Relaxed structures: amorphous In68Al20Si6Sn6 oxide

A learned potential made each cell by melting and quenching, and DFT then relaxed it at 0 K.

A cell of the glass, with its volume free (Al8In26O59Si2Sn2), relaxed in r2SCAN+rVV10:
97
Lattice="10.7869 0 0 0 10.7869 0 0 0 10.7869" pbc="T T T"
O 9.443 7.702 0.004
In 4.618 0.665 0.101
In 5.549 7.761 0.22
O 1.069 5.296 0.325
O 0.346 2.647 0.562
Al 8.85 9.409 0.64
O 5.907 3.809 0.708
Al 2.617 6.132 0.788
In 2.408 9.602 0.801
O 4.585 9.499 1.003
O 8.511 4.354 1.189
O 7.265 8.558 1.196
Al 1.162 1.302 1.381
In 8.108 6.545 1.53
O 8.161 0.237 1.647
O 2.872 0.901 1.609
In 7.463 2.338 1.637
In 10.501 4.523 1.64
O 4.294 6.591 1.689
O 5.679 1.169 1.792
O 10.116 9.259 1.887
In 5.31 4.752 2.54
O 1.939 6.3 2.59
In 6.372 9.944 2.614
O 2.052 8.913 2.71
O 9.706 6.183 2.828
In 0.259 7.696 2.832
O 0.461 0.804 2.919
O 3.655 3.592 3
O 6.786 6.082 3.113
In 4.183 1.624 3.209
O 0.619 3.582 3.169
In 9.367 10.644 3.331
O 6.689 3.302 3.497
Sn 3.45 7.504 3.501
O 4.95 8.767 3.739
O 7.928 9.315 3.983
O 8.731 1.685 4.136
In 2.13 4.592 4.117
O 5.691 0.416 4.346
In 1.499 10.352 4.298
O 3.262 0.471 4.663
In 10.491 2.61 4.743
O 3.758 5.892 4.684
O 10.708 8.727 4.727
In 7.592 5.07 4.765
Al 4.421 9.904 5.003
In 6.955 1.892 5.184
O 2.754 8.721 5.19
O 0.137 0.668 5.594
O 9.358 4.24 5.561
In 8.687 8.293 5.592
O 1.535 3.143 5.657
O 1.166 6.049 5.672
O 7.377 6.788 6.016
O 6.459 3.828 6.141
In 1.044 8.16 6.474
O 5.028 9.447 6.593
O 8.949 10.011 6.691
In 2.943 5.714 6.816
Si 10.23 0.17 6.979
O 3.887 3.523 7.022
In 10.505 5.158 7.028
O 6.602 1.16 7.065
Al 2.224 2.725 7.23
O 4.991 5.783 7.223
Si 5.362 4.185 7.263
O 10.004 7.306 7.309
In 5.866 7.673 7.303
O 2.864 1.033 7.449
In 4.765 0.449 7.686
O 9.508 1.339 7.847
O 2.381 7.451 7.835
O 0.646 10.132 7.764
O 1.589 4.444 7.962
O 7.476 8.474 8.349
In 7.695 10.71 8.405
O 1.121 2.064 8.717
O 9.13 5.176 8.716
Al 1.789 0.354 8.802
O 5.832 3.872 8.807
Sn 8.785 7.154 9.032
O 4.793 7.766 9.128
Al 3.128 8.21 9.178
O 5.838 0.035 9.384
O 3.022 9.98 9.379
In 9.983 1.442 9.917
O 9.053 10.319 9.932
O 3.696 2.37 10.034
In 1.783 3.695 9.979
In 7.671 4.242 9.963
Al 4.718 3.785 10.22
O 8.108 2.256 10.324
O 7.134 6.31 10.325
O 3.501 5.005 10.448
O 1.023 0.233 10.662
O 2.443 7.695 10.726

A cell of the glass, with its volume free (Al8In26O61Si2Sn3), relaxed in r2SCAN+rVV10:
100
Lattice="10.9178 0 0 0 10.9178 0 0 0 10.9178" pbc="T T T"
O 2.418 7.256 0
O 8.229 2.453 0.286
O 10.126 7.618 0.263
O 9.842 10.609 0.28
Al 9.025 9.039 0.392
O 5.42 2.453 0.543
O 4.209 10.116 0.712
O 6.905 0.058 0.766
In 1.053 0.647 0.825
In 10.053 3.28 0.918
In 3.788 3.702 1.008
O 5.581 4.978 0.954
In 6.732 6.729 0.971
O 1.303 9.559 1.192
Al 10.588 6.18 1.351
O 2.664 1.933 1.533
O 7.791 8.523 1.535
O 4.855 7.726 1.764
In 6.866 1.777 1.983
O 9.509 4.917 2.017
O 1.215 5.574 2.038
In 2.985 6.736 2.002
O 10.485 1.577 2.224
In 5.786 9.653 2.165
O 3.643 4.891 2.75
O 10.378 7.26 2.9
O 5.36 0.631 3.04
O 7.177 3.523 3.083
O 7.098 6.379 3.065
In 0.657 9.034 3.102
O 9.732 10.038 3.11
Si 9.652 0.742 3.388
In 3.484 1.312 3.352
In 5.605 4.916 3.382
O 8.09 1.119 3.56
In 8.458 8.187 3.553
O 2.204 7.59 3.77
O 2.309 10.468 3.893
In 8.544 5.104 3.954
O 6.759 9.292 4
In 0.742 5.743 4.085
O 4.787 3.092 4.404
O 10.307 4.232 4.662
O 10.302 1.057 4.84
O 2.34 2.227 4.873
In 6.85 2.466 4.928
O 8.853 6.979 5.193
Sn 2.65 8.931 5.279
O 0.565 9.071 5.348
Al 3.398 3.493 5.443
O 6.866 4.7 5.397
O 2.534 5.055 5.408
In 1.259 0.623 5.579
O 4.624 8.663 5.666
Sn 6.366 9.763 5.865
O 6.021 0.819 6.077
O 0.451 6.198 6.264
O 8.354 2.455 6.366
O 8.37 9.665 6.354
In 10.062 3.701 6.636
In 10.006 8.016 6.592
O 2.782 10.482 6.627
In 9.144 0.595 6.716
Si 2.007 6.005 6.66
O 2.756 7.442 6.682
O 4.009 3.409 7.082
O 0.21 0.315 7.291
In 7.058 5.455 7.32
Al 4.415 7.938 7.409
In 5.374 1.943 7.747
O 4.967 6.248 7.742
O 5.945 8.973 7.691
O 0.626 2.881 7.904
O 8.978 4.75 7.987
O 8.062 7.214 8.005
O 2.385 5.332 8.067
Al 4.174 4.703 8.362
Al 2.826 10.521 8.38
O 10.835 7.796 8.541
O 5.937 3.961 8.606
O 3.488 8.901 8.709
O 3.86 0.946 8.823
O 9.387 1.246 8.776
Al 0.253 1.281 8.801
Al 7.085 8.374 8.876
O 6.591 0.985 9.131
In 9.531 6.266 9.334
In 1.368 4.07 9.476
O 1.419 10.775 9.507
O 8.197 9.393 9.744
O 3.402 4.078 9.93
O 6.037 7.707 10.104
Sn 8.253 0.557 10.2
In 0.949 8.63 10.181
In 5.023 0.66 10.533
O 0.487 2.24 10.452
In 6.809 3.917 10.502
O 10.848 5.063 10.624
O 7.979 5.629 10.583
In 4.162 8.314 10.622

A cell of the glass, with its volume free (Al7In27O61Si3Sn2), relaxed in r2SCAN+rVV10:
100
Lattice="10.7364 0 0 0 10.7364 0 0 0 10.7364" pbc="T T T"
O 3.075 7.441 0.079
O 2.972 10.261 0.051
O 6.64 0.957 0.18
Si 1.963 6.222 0.204
O 5.67 3.68 0.271
In 9.983 5.103 0.532
O 0.439 8.797 0.688
In 3.771 3.558 1.078
O 8.066 4.451 1.06
In 4.678 0.463 1.181
O 8.374 9.062 1.222
O 5.554 9.239 1.182
Sn 0.086 2.189 1.53
In 7.287 2.543 1.547
O 2.135 2.476 1.736
O 1.399 6.051 1.696
Al 9.86 8.241 1.718
O 6.423 6.74 1.848
O 9.439 6.567 1.863
In 1.724 9.855 1.968
In 4.284 7.359 2.06
O 9.009 1.627 2.274
O 4.128 5.275 2.293
O 5.491 1.983 2.422
O 10.44 3.999 2.463
Sn 6.969 8.69 2.62
O 3.362 0.241 2.843
O 0.611 0.701 2.937
In 7.829 5.588 3.011
O 2.716 8.349 3.035
Al 0.824 5.178 3.106
O 10.346 8.909 3.263
O 7.309 10.424 3.525
O 7.534 3.642 3.686
In 9.379 0.097 3.759
In 2.234 1.934 3.829
O 5.303 8.353 3.769
O 2.086 4.179 3.882
O 7.976 7.437 4.119
In 6.215 1.471 4.331
In 4.05 4.698 4.306
In 3.677 9.663 4.472
O 0.095 5.875 4.576
O 4.279 2.595 4.667
In 9.076 3.195 4.973
O 5.806 5.439 4.976
In 10.366 7.86 5.11
O 0.258 2.639 5.218
O 8.107 1.368 5.395
In 6.25 7.483 5.421
O 5.024 0.256 5.539
O 2.474 0.603 5.498
O 9.957 9.954 5.69
O 2.887 6.074 5.802
In 1.279 4.388 5.85
O 1.647 8.51 5.919
O 4.242 8.344 6.241
Al 3.937 1.765 6.348
Si 2.812 7.519 6.521
O 8.291 4.429 6.567
O 2.859 3.195 6.659
O 7.173 8.995 6.703
In 1.044 10.53 6.721
In 6.011 4.455 6.858
In 8.464 0.043 7.066
O 5.507 2.493 7.116
O 10.078 7.353 7.246
O 6.466 6.506 7.267
In 5.341 10.043 7.372
O 1 4.919 7.794
O 3.79 0.679 7.878
O 10.307 0.486 8.082
In 8.115 7.503 8.062
O 9.483 2.823 8.239
Si 8.599 4.123 8.152
O 2.765 7.443 8.179
O 6.854 0.342 8.428
O 4.555 4.926 8.43
Al 0.042 6.195 8.371
In 2.7 3.9 8.58
In 4.906 6.919 8.648
O 1.771 9.879 8.72
O 7.149 3.971 8.878
O 9.197 5.488 8.921
O 1.668 2.058 8.958
O 4.745 8.967 9.105
O 8.721 9.164 9.143
In 5.906 2.168 9.225
Al 10.663 2.024 9.254
Al 2.821 0.794 9.38
Al 2.999 8.822 9.573
In 10.584 9.804 9.716
O 6.749 7.248 9.781
O 0.626 6.49 10.014
O 4.008 1.869 10.274
In 7.02 9.664 10.307
O 2.658 4.831 10.473
O 10.636 3.333 10.565
O 10.611 0.879 10.688
In 6.621 5.445 10.734

A cell of the glass, with its volume free (Al8In26O59Si2Sn2), relaxed in r2SCAN+rVV10:
97
Lattice="10.6854 0 0 0 10.6854 0 0 0 10.6854" pbc="T T T"
O 6.021 3.102 0.123
Al 8.15 6.719 0.186
O 3.954 5.898 0.516
O 9.906 7.3 0.58
O 5.001 8.337 0.644
O 10.615 10.592 0.692
O 8.813 4.958 0.828
O 2.239 9.134 0.917
In 8.557 10.341 0.907
O 8.521 1.865 0.976
In 4.181 2.116 0.967
Al 5.616 9.901 0.955
In 2.133 4.744 1.067
O 2.063 1.325 1.461
In 10.675 1.951 1.633
In 0.419 8.471 1.74
O 4.497 0.253 1.832
In 7.382 3.559 1.832
In 5.333 6.634 1.883
O 7.418 6.928 1.887
O 1.252 6.392 2.184
O 6.827 9.917 2.312
O 3.446 3.716 2.509
O 0.682 3.775 2.558
In 9.961 5.417 2.617
O 9.373 9.307 2.646
O 5.982 4.902 2.742
In 2.643 10.52 2.842
O 5.747 2.336 2.901
O 3.878 7.197 3.321
O 8.683 4.002 3.428
In 7.784 8.219 3.374
Al 4.923 3.792 3.522
O 10.062 1.218 3.575
O 1.273 9.078 3.613
In 5.743 0.477 3.728
In 2.061 3.362 4.12
O 4.181 9.764 4.131
In 1.693 6.915 4.174
O 10.133 6.9 4.179
O 2.629 1.372 4.351
Si 4.307 8.202 4.524
In 10.179 10.058 4.477
In 9.212 2.649 4.858
O 5.877 7.967 4.896
O 4.238 3.995 5.094
O 1.491 5.111 5.225
O 7.174 2.324 5.281
O 8.478 8.79 5.274
O 3.095 7.818 5.59
O 6.518 10.498 5.579
O 0.494 2.751 5.77
In 9.503 7.081 6.214
O 0.762 10.028 6.213
In 2.143 1.126 6.342
Si 7.263 1.096 6.319
Al 6.886 8.59 6.252
O 8.898 0.814 6.384
Al 0.366 4.398 6.418
O 9.361 4.926 6.446
Al 4.389 3.939 6.825
O 7.455 6.881 6.778
O 3.448 10.267 7.081
O 0.872 7.086 7.227
Sn 2.176 8.753 7.185
O 3.504 2.451 7.255
O 6.505 1.371 7.739
O 5.922 4.244 7.688
O 6.401 9.216 7.85
In 10.163 0.003 7.89
Sn 7.642 5.243 7.95
O 3.512 4.971 8.005
O 9.211 8.718 7.957
O 0.951 4.495 8.072
Al 2.101 5.991 8.248
O 1.078 1.26 8.339
In 4.955 0.107 8.411
O 3.207 7.54 8.408
O 8.451 3.49 8.73
In 2.215 2.914 8.887
O 1.101 9.326 8.901
Al 7.766 9.318 8.948
O 9.165 6.143 9.058
O 8.624 0.201 9.304
In 10.569 7.661 9.315
In 7.403 1.935 9.667
In 5.037 4.755 9.698
O 3.598 0.916 9.788
In 10.01 4.373 9.784
O 6.773 5.933 9.797
O 1.511 6.256 9.948
O 6.235 0.084 10.244
In 1.742 0.132 10.315
O 3.38 3.589 10.402
In 3.202 7.701 10.478
O 7.851 8.534 10.483
O 0.749 3.229 10.625

A cell of the glass, with its volume free (Al8In26O61Si2Sn3), relaxed in r2SCAN+rVV10:
100
Lattice="10.8888 0 0 0 10.8888 0 0 0 10.8888" pbc="T T T"
O 10.195 9.162 0.046
O 9.513 3.51 0.058
In 2.751 5.368 0.11
O 6.012 1.907 0.173
Sn 5.327 3.797 0.444
O 6.189 7.864 0.722
Al 5.816 0.252 0.767
In 8.293 8.54 0.8
Al 0.859 8.64 0.764
O 0.848 4.63 0.868
O 7.435 10.526 0.946
O 3.464 3.438 1.023
In 8.314 4.997 0.982
O 4.662 5.719 1.079
O 2.154 9.839 1.142
Sn 10.732 2.728 1.542
O 9.072 1.701 1.721
Si 5.423 6.969 1.84
O 6.724 3.926 1.989
O 9.14 6.548 1.998
O 4.93 0.335 2.276
O 0.755 7.949 2.368
O 1.408 2.207 2.622
Al 2.745 3.352 2.625
In 0.306 5.928 2.633
O 4.217 7.663 2.714
In 3.635 9.656 2.701
In 8.621 0.068 2.792
O 6.594 6.434 2.854
O 8.527 8.888 2.87
O 10.114 4.123 3.048
O 2.235 4.987 3.152
Al 6.543 4.438 3.65
O 3.652 2.405 3.84
Sn 8.37 7.16 3.833
O 10.385 0.05 4.042
In 0.546 9.099 4.132
O 2.279 10.335 4.052
In 5.579 0.989 4.155
O 5.045 5.096 4.37
In 3.326 6.242 4.405
O 10.294 7.04 4.525
O 7.541 0.241 4.557
In 1.834 1.332 4.639
O 6.351 2.911 4.601
O 7.904 5.203 4.65
O 5.004 9.829 4.73
O 2.104 7.754 4.98
In 9.735 3.977 5.13
O 7.457 7.809 5.54
O 0.292 2.341 5.604
In 4.282 3.439 5.569
In 9.612 0.703 5.891
In 6.353 6.087 6.013
O 8.594 2.547 6.087
In 3.672 8.865 6.061
In 6.781 9.796 6.08
O 2.813 4.883 6.202
O 4.519 6.973 6.301
O 0.32 9.417 6.267
O 5.704 1.262 6.405
O 2.89 2.18 6.487
In 0.39 7.155 6.472
Al 6.91 2.592 6.564
O 10.745 5.083 6.644
O 5.82 4.109 6.846
O 2.771 10.509 6.818
In 1.373 3.548 7.117
O 8.459 10.441 7.172
O 5.293 9.58 7.644
Al 1.303 10.052 7.58
O 2.098 7.502 7.659
In 4.227 0.783 7.753
In 3.588 5.851 7.923
O 0.285 0.491 8.117
O 6.812 5.99 8.078
O 10.12 7.903 8.098
O 7.117 2.746 8.396
O 10.862 3.006 8.628
Al 6.289 4.332 8.64
In 8.489 6.888 8.62
In 9.42 9.784 8.921
O 1.918 4.96 9.046
Si 10.804 1.537 9.326
O 3.33 1.656 9.309
Al 2.322 7.96 9.328
O 1.812 9.621 9.256
O 4.642 4.483 9.372
O 3.975 7.333 9.474
O 9.315 0.921 9.626
O 7.697 8.627 9.551
In 5.568 8.674 9.573
In 10.854 4.812 9.784
In 7.92 2.208 10.323
O 6.993 4.406 10.343
O 9.329 6.075 10.264
In 2.645 0.296 10.582
O 4.728 10.272 10.592
O 0.743 1.539 10.739
O 1.595 7.25 10.759

A cell of the glass, with its volume free (Al7In27O61Si3Sn2), relaxed in r2SCAN+rVV10:
100
Lattice="10.8037 0 0 0 10.8037 0 0 0 10.8037" pbc="T T T"
O 4.601 5.421 0.095
O 9.612 5.81 0.251
O 1.927 0.824 0.375
O 2.126 6.694 0.38
O 10.218 0.139 0.546
In 0.22 7.449 0.566
In 3.964 1.357 0.782
O 0.156 2.943 0.86
In 3.426 8.658 1.022
In 8.357 10.015 1.02
In 7.735 6.74 1.082
O 5.745 2.377 1.213
O 2.754 3.264 1.21
O 1.37 9.179 1.19
Si 0.898 10.753 1.262
In 9.198 3.894 1.384
O 7.329 4.67 1.738
In 3.454 5.403 1.776
O 9.368 8.107 1.773
O 4.197 10.398 1.87
Al 1.19 3.423 2.336
O 4.041 7.324 2.459
O 1.636 5.145 2.673
O 0.786 0.381 2.799
O 7.502 10.247 2.826
O 6.866 7.239 2.899
In 6.273 3.371 3.04
O 8.285 2.045 3.205
O 10.272 4.108 3.165
O 4.539 4.56 3.34
In 5.413 0.09 3.425
Al 5.29 7.324 3.672
O 1.807 2.601 3.81
In 8.512 8.192 3.777
Al 8.463 0.434 4.088
O 5.077 2.048 4.146
Al 1.705 0.867 4.184
In 0.651 5.681 4.335
O 3.301 0.204 4.406
O 5.079 8.988 4.359
O 9.628 9.831 4.378
O 10.259 7.298 4.742
In 9.115 3.333 4.751
In 3.431 3.562 4.814
O 7.1 3.846 5.034
O 2 8.388 4.975
O 6.883 0.231 5.097
Al 3.418 9.437 5.051
O 4.931 6.475 5.171
Al 0.31 9.149 5.266
O 9.305 1.372 5.541
O 0.975 0.058 5.606
O 7.555 7.556 5.615
O 10.434 4.525 5.839
O 2.18 5.341 5.828
In 6.135 2.062 5.987
In 6.411 9.237 6.22
In 6.16 5.335 6.423
In 3.337 7.017 6.431
O 4.734 3.683 6.535
O 2.223 2.734 6.571
In 9.298 6.724 6.615
O 4.064 9.062 6.665
O 10.768 8.546 6.945
Si 8.875 0.742 6.981
O 8.415 9.999 6.952
O 4.819 1.091 7.335
Sn 1.052 4.321 7.341
O 8.017 4.995 7.307
In 1.324 0.996 7.477
O 7.688 1.736 7.525
Al 3.929 2.728 7.917
O 4.897 6.396 7.903
O 10.098 0.638 8.083
O 2.004 7.285 8.11
O 10.573 5.688 8.211
Si 0.947 8.527 8.251
O 6.224 9.47 8.271
O 1.84 9.897 8.33
O 8.319 7.316 8.407
In 3.971 10.05 8.548
O 0.273 2.915 8.708
O 2.65 4.353 8.69
O 2.821 1.648 8.864
In 8.698 9.27 8.901
In 6.307 1.059 9.031
O 5.325 2.961 9.103
Sn 8.805 5.303 9.161
In 6.116 7.58 9.226
In 3.303 6.228 9.484
O 10.694 8.492 9.517
In 9.7 1.728 9.907
O 4.154 8.246 9.899
O 8.073 0.312 9.979
O 8.442 3.423 10.139
O 7.029 5.801 10.055
O 4.86 0.172 10.154
In 1.8 2.925 10.191
In 6.091 3.997 10.693
O 7.436 8.5 10.7
